Relaxed structures from a DFT study of a free-standing (111) film of 3 cation layers cut from monoclinic (P21/c) Hf0.5Zr0.5O2; Hf and Zr in alternate planes, in-plane lattice relaxed, with areas as cut, bare

They can include metastable forms, forms that only their symmetry keeps from distorting, and reference structures, such as a clean host or a free molecule. Many lattices were held, and may come from another functional. Learned potentials proposed many of the starting structures, and made any amorphous part.

A film (6 Hf, 24 O and 6 Zr atoms), relaxed in r2SCAN+rVV10 with the lattice free:
36
Lattice="7.0614 0.1031 0 -2.9347 6.5986 0 0 0 21.9" pbc="T T F"
O -1.09 5.991 6.983
O 1.789 5.361 7.227
O -0.348 1.343 7.269
O 3.369 2.079 7.485
Zr 5.03 0.745 7.976
Zr 1.548 1.08 7.95
Hf 3.147 4.114 8.242
Hf -0.078 4.775 8.194
O 1.28 3.209 8.606
O 5.173 4.007 8.598
O 0.223 6.523 9.146
O 3.252 5.985 9.171
O 5.21 1.613 9.849
O 1.088 0.992 10.054
O 3.179 3.597 10.233
O -0.105 4.337 10.429
Zr 5.152 3.419 10.747
Zr 1.392 2.929 10.901
Hf 6.331 0.272 11.01
Hf -0.37 6.386 11.18
O -2.183 5.387 11.5
O 1.615 6.207 11.663
O -0.428 2.088 11.888
O 2.565 1.603 12.051
O 1.553 3.813 12.746
O 4.575 3.277 12.802
O -0.377 5.83 13.282
O 3.485 6.612 13.33
Zr 1.639 5.685 13.696
Zr -2.17 4.933 13.77
Hf -0.89 2.004 13.943
Hf 2.698 2.46 13.912
O 4.348 1.175 14.448
O 1.009 1.746 14.6
O 2.999 4.406 14.705
O -1.107 3.724 14.917
